Relaxed structures from a DFT study of the reaction Zr-O + H2O → Zr-OH + H-O of one molecule with one Zr-O bond in amorphous ZrSiO4

They can include metastable forms, forms that only their symmetry keeps from distorting, and reference structures, such as a clean host or a free molecule. Many lattices were held, and may come from another functional. Learned potentials proposed many of the starting structures, and made any amorphous part.

A cell of the film with the gas or its products, at a minimum along the reaction's path (2 H, 73 O, 18 Si and 18 Zr atoms), relaxed in r2SCAN+rVV10:
111
Lattice="11.0825 0.2648 -0.0684 0.2659 10.9718 -0.0419 -0.0773 -0.031 11.6373" pbc="T T T"
O 6.925 10.444 -0.066
Zr 0.272 10.847 -0.018
O 0.67 8.383 0.452
O 9.77 4.109 0.627
O 4.627 3.505 0.758
O 1.238 5.209 0.756
Si 6.297 6.294 0.813
O 6.279 7.967 1.063
O 2.233 10.184 1.143
O 7.709 5.683 1.227
O 0.649 1.674 1.288
O 9.879 10.8 1.31
O 4.313 0.607 1.374
O 2.793 7.473 1.511
Zr 3.198 4.71 1.573
Si 1.725 8.684 1.65
Zr 5.787 2.075 1.73
O 7.504 3.096 1.653
Si 8.533 4.336 1.652
O 5.109 5.891 1.889
Si 3.447 10.809 2.088
O 2.314 3.224 2.487
O 7.041 0.318 2.588
Si 8.944 11.111 2.564
Si 1.357 1.972 2.758
O 3.782 9.42 2.918
O 9.139 4.668 3.132
Zr 4.406 7.454 3.061
O 1.023 8.964 3.052
O 2.344 0.711 3.246
O 9.239 1.453 3.352
O 3.034 5.746 3.439
O 5.099 2.693 3.47
O 9.87 7.223 3.712
O 8.97 9.87 3.702
O 0.577 4.942 3.789
O 0.41 2.173 4.047
Si 10.101 5.635 3.989
O 6.126 8.22 4.135
O 5.127 10.948 4.233
Zr 10.775 8.865 4.381
Si 1.803 5.691 4.526
Zr 6.951 10.178 4.455
Si 10.21 1.665 4.619
O 3.717 7.734 4.933
O 1.103 7.093 5.03
Zr 3.496 9.809 5.095
Zr 4.871 1.825 5.209
O 10.954 11.169 5.155
O 6.81 1.062 5.53
O 5.231 5.489 5.544
O 9.902 5.375 5.582
O 9.436 2.435 5.787
O 1.732 9.297 5.946
O 2.361 5.293 6.006
Zr 5.634 7.331 6.075
O 3.523 0.525 6.35
O 3.087 2.874 6.267
O 7.594 4.529 6.428
O 8.109 7.116 6.377
O 10.1 8.998 6.402
O 4.911 9.273 6.421
O 7.428 9.505 6.452
O 5.595 2.983 6.748
Si 8.733 5.6 6.652
Zr 7.689 2.589 6.757
Zr 4.169 4.557 6.894
Zr 1.906 7.281 6.98
Si 8.642 8.575 6.968
Zr 0.377 10.486 7.206
Si 2.767 1.622 7.304
O 3.882 6.764 7.443
O 1.254 1.11 7.475
O 0.222 6.425 7.634
O 6.039 7.532 8.095
O 9.684 0.523 8.232
O 9.147 5.576 8.23
Zr 5.71 9.566 8.287
O 1.434 8.937 8.368
O 8.462 2.743 8.595
O 8.681 8.605 8.572
O 3.498 1.963 8.708
Si 10.555 6.053 8.832
O 3.838 9.976 8.778
O 6.453 0.176 8.992
O 4.473 4.616 8.991
H 1.973 5.309 8.957
O 2.203 6.24 9.124
Si 9.282 1.603 9.385
Si 2.505 9.473 9.524
Zr 4.52 6.739 9.577
O 0.203 4.69 9.838
O 10.452 7.281 9.991
Si 9.395 8.579 10.035
O 5.611 8.616 10.226
O 10.604 1.942 10.339
Zr 4.195 2.989 10.277
O 10.194 9.912 10.323
O 1.719 10.618 10.305
O 2.939 8.135 10.389
Si 6.766 0.631 10.508
O 8.302 1.091 10.585
H 2.901 4.87 10.831
O 5.872 6.017 10.907
O 5.773 1.818 10.974
O 2.369 3.285 10.982
Zr 1.414 6.729 11.138
O 8.196 8.235 11.062
O 3.322 5.681 11.235
Si 6.71 8.812 11.402
Zr 0.321 3.375 11.47

A cell of the film after the reaction (2 H, 73 O, 18 Si and 18 Zr atoms), relaxed in r2SCAN+rVV10:
111
Lattice="11.0825 0.2648 -0.0684 0.2659 10.9718 -0.0419 -0.0773 -0.031 11.6373" pbc="T T T"
O 0.66 8.456 0.399
H 4.148 6.506 0.538
O 4.762 3.563 0.727
O 9.84 4.102 0.751
O 1.29 5.19 0.777
Si 6.44 6.385 0.891
O 6.413 8.06 1.096
O 2.265 10.22 1.123
O 9.799 10.783 1.229
O 0.615 1.609 1.338
O 7.813 5.716 1.325
O 4.321 0.612 1.427
Zr 3.177 4.489 1.532
O 7.533 3.087 1.623
O 2.711 7.562 1.563
Si 1.647 8.775 1.638
Zr 5.83 2.051 1.68
Si 8.565 4.319 1.718
O 5.201 6.012 1.94
Si 3.453 10.799 2.118
Si 8.909 11.089 2.51
O 7.007 0.309 2.561
O 2.307 3.125 2.592
Si 1.311 1.887 2.803
O 0.888 9.094 2.995
O 3.762 9.411 2.967
Zr 4.312 7.428 3.126
O 9.088 4.602 3.24
O 2.329 0.65 3.305
O 9.211 1.424 3.305
O 5.133 2.7 3.402
O 3.005 5.705 3.358
O 8.925 9.843 3.648
O 9.841 7.203 3.653
O 0.534 4.881 3.756
Si 10.079 5.628 3.988
O 0.376 2.097 4.095
O 6.024 8.242 4.205
Zr 10.72 8.864 4.349
O 5.114 10.961 4.259
Si 1.778 5.637 4.447
Zr 6.943 10.199 4.45
Si 10.122 1.65 4.61
O 1.075 7.074 4.891
O 3.612 7.714 5.024
Zr 3.49 9.871 5.114
Zr 4.872 1.871 5.163
O 10.776 11.145 5.187
O 6.812 1.082 5.497
O 5.169 5.481 5.64
O 9.934 5.471 5.603
O 9.367 2.482 5.74
O 1.643 9.356 5.772
O 2.361 5.312 5.925
O 3.07 2.894 6.082
Zr 5.584 7.328 6.118
O 8.018 7.13 6.337
O 3.551 0.57 6.394
O 7.603 4.554 6.446
O 10.084 8.905 6.404
O 7.386 9.517 6.443
O 4.773 9.229 6.524
Si 8.72 5.649 6.627
O 5.569 2.987 6.734
Zr 1.978 7.365 6.747
Zr 7.665 2.612 6.771
Zr 4.103 4.52 6.965
Si 8.593 8.567 6.956
Si 2.705 1.722 7.205
Zr 0.334 10.508 7.183
O 1.212 1.142 7.345
O 3.731 6.699 7.558
O 0.64 6.294 7.843
O 5.975 7.517 8.111
O 9.656 0.589 8.195
O 9.243 5.757 8.151
O 1.548 9.006 8.2
Zr 5.667 9.581 8.338
O 3.306 2.327 8.59
O 8.508 2.837 8.573
O 8.659 8.583 8.557
H 1.925 5.666 8.791
O 6.474 0.204 8.895
Si 10.648 6.027 8.863
O 3.87 10.165 8.88
O 4.751 4.637 9.01
Si 9.276 1.664 9.368
Si 2.517 9.507 9.459
O 2.442 5.681 9.614
Zr 4.574 6.655 9.626
O 11.116 4.809 9.796
O 10.53 7.295 9.966
Si 9.434 8.567 9.996
O 2.928 8.128 10.25
O 5.633 8.63 10.246
O 10.18 9.943 10.229
O 1.657 10.593 10.247
Zr 4.123 3.13 10.297
Si 6.721 0.686 10.418
O 10.59 1.93 10.352
O 8.239 1.192 10.534
O 5.645 1.817 10.848
O 6.009 6.09 10.987
O 8.249 8.267 11.049
Zr 1.567 6.727 11.242
O 2.416 3.206 11.319
Si 6.768 8.861 11.386
Zr 0.32 3.363 11.484
O 3.565 5.955 11.529
O 6.858 10.475 11.499
Zr 11.249 11.064 11.516
